Relaxed structures from a DFT study of Bi in place of Hf at the 180° domain wall on (010) in polar orthorhombic (Pca21) Hf0.5Zr0.5O2

They can include metastable forms and reference structures, such as a clean host or a free molecule. Learned potentials proposed many of the starting structures, and made any amorphous part.

The defect with the wall at one place (BiHf27O112Zr28, charge -1), relaxed in r2SCAN+rVV10:
168
Lattice="5.0629 5.2509 0 -5.0629 5.2509 0 0.001 0.0001 35.2089" pbc="T T T"
O -1.218 1.372 0.228
O -3.765 6.501 0.231
O 1.298 6.501 0.231
O -1.218 6.623 0.228
Hf 0.078 2.801 1.152
Zr -2.455 5.072 1.157
Zr 2.608 5.072 1.157
Hf 0.078 8.052 1.152
O -3.104 3.266 2.102
O 1.959 3.266 2.103
O -0.563 4.556 2.13
O -0.563 9.807 2.13
O -0.55 1.929 2.874
O -3.095 5.895 2.898
O 1.968 5.895 2.898
O -0.55 7.18 2.873
Zr -2.432 7.702 3.845
Zr 2.631 7.702 3.845
Hf 0.1 0.168 3.852
Hf 0.1 5.419 3.852
O -1.157 3.852 4.803
O -3.703 4.012 4.801
O 1.359 4.012 4.801
O -1.156 9.102 4.803
O -1.162 1.225 5.213
O -1.162 6.475 5.212
O -3.708 6.639 5.215
O 1.354 6.639 5.215
Hf 0.095 2.789 6.179
Zr -2.436 5.077 6.187
Zr 2.627 5.077 6.187
Hf 0.095 8.04 6.179
O -3.124 3.282 7.139
O 1.938 3.283 7.14
O -0.583 4.535 7.166
O -0.582 9.787 7.165
O -0.588 1.907 7.865
O -3.133 5.912 7.89
O 1.931 5.912 7.89
O -0.589 7.156 7.864
Hf 0.089 0.161 8.878
Hf 0.09 5.412 8.879
Zr -2.442 7.702 8.873
Zr 2.622 7.705 8.873
O -1.159 3.843 9.827
O -3.705 4.018 9.819
O 1.357 4.018 9.822
O -1.16 9.093 9.82
O -1.173 1.221 10.223
O -1.173 6.468 10.223
O -3.719 6.639 10.23
O 1.344 6.64 10.225
Hf 0.089 2.786 11.21
Zr -2.445 5.075 11.222
Zr 2.625 5.075 11.219
Hf 0.089 8.04 11.209
O -3.126 3.273 12.15
O 1.935 3.278 12.154
O -0.591 4.531 12.19
O -0.573 9.798 12.167
O -0.596 1.902 12.886
O -3.147 5.897 12.923
O 1.911 5.911 12.909
O -0.611 7.145 12.873
Hf 0.063 0.151 13.922
Hf 0.072 5.422 13.904
Zr -2.472 7.695 13.903
Zr 2.61 7.703 13.902
O -1.182 3.862 14.85
O -3.724 3.994 14.844
O 1.33 4.006 14.835
O -1.196 9.093 14.761
O 3.862 6.493 15.235
O 1.331 6.637 15.249
O -1.185 6.496 15.255
O -3.739 6.621 15.283
Hf 0.082 2.813 16.237
Zr -2.432 5.065 16.245
Zr 2.581 5.073 16.24
Hf 0.072 8.039 16.227
O -0.642 9.795 17.007
O -3.182 3.344 17.247
O 1.917 3.292 17.221
O -0.536 4.616 17.174
O -0.667 2.051 17.907
O 1.964 5.919 17.986
O -2.924 5.954 17.975
O -0.515 7.249 18.001
Bi 0.114 0.135 18.889
Hf 0.088 5.425 18.957
Zr -2.424 7.723 18.99
Zr 2.609 7.708 18.994
O -1.14 3.9 19.909
O 1.35 4.025 19.934
O -3.634 3.908 20.045
O -1.228 9 20.095
O -1.139 6.455 20.348
O 1.332 6.589 20.357
O -3.635 6.695 20.432
O -1.24 1.375 20.497
Hf 0.093 2.814 21.31
Zr -2.418 5.082 21.324
Zr 2.637 5.082 21.327
Hf 0.118 8.013 21.341
O -3.094 3.278 22.346
O 1.941 3.313 22.333
O -0.561 4.563 22.316
O -0.527 9.82 22.32
O -0.515 1.959 23.105
O -3.076 5.891 23.106
O 1.968 5.901 23.098
O -0.563 7.18 23.075
Hf 0.105 0.18 24.017
Hf 0.098 5.427 24.026
Zr -2.449 7.702 24.012
Zr 2.641 7.698 24.026
O -3.736 3.884 24.988
O 1.322 3.888 24.989
O -1.188 3.998 24.984
O -1.192 9.243 24.974
O -1.157 1.241 25.442
O -1.159 6.499 25.433
O -3.705 6.631 25.435
O 1.354 6.625 25.427
Hf 0.056 2.802 26.334
Zr -2.475 5.078 26.334
Zr 2.591 5.072 26.334
Hf 0.055 8.054 26.328
O -1.826 3.27 27.304
O -4.369 4.556 27.335
O 0.697 4.553 27.338
O -1.825 8.521 27.304
O 0.671 1.936 28.082
O -1.848 5.893 28.106
O 3.214 5.892 28.107
O 0.672 7.186 28.078
Hf 0.023 0.171 29.033
Hf 0.024 5.423 29.032
Zr -2.507 7.702 29.023
Zr 2.555 7.701 29.022
O 1.288 3.86 30.002
O -1.229 4.007 29.998
O 3.834 4.007 29.998
O 1.287 9.111 30.001
O -1.24 1.384 30.425
O -3.786 6.484 30.422
O 1.277 6.485 30.422
O -1.24 6.636 30.425
Hf 0.023 2.796 31.355
Zr -2.508 5.077 31.359
Zr 2.554 5.077 31.36
Hf 0.023 8.047 31.355
O -1.849 3.272 32.318
O 0.669 4.556 32.342
O -1.849 8.523 32.318
O 0.669 9.806 32.342
O 0.674 1.935 33.09
O -1.848 5.89 33.117
O 3.215 5.89 33.117
O 0.675 7.186 33.09
Zr -2.494 7.697 34.049
Zr 2.569 7.697 34.049
Hf 0.036 0.177 34.055
Hf 0.036 5.428 34.055
O -1.186 3.877 34.986
O -3.733 3.997 34.989
O 1.33 3.997 34.989
O -1.186 9.128 34.987
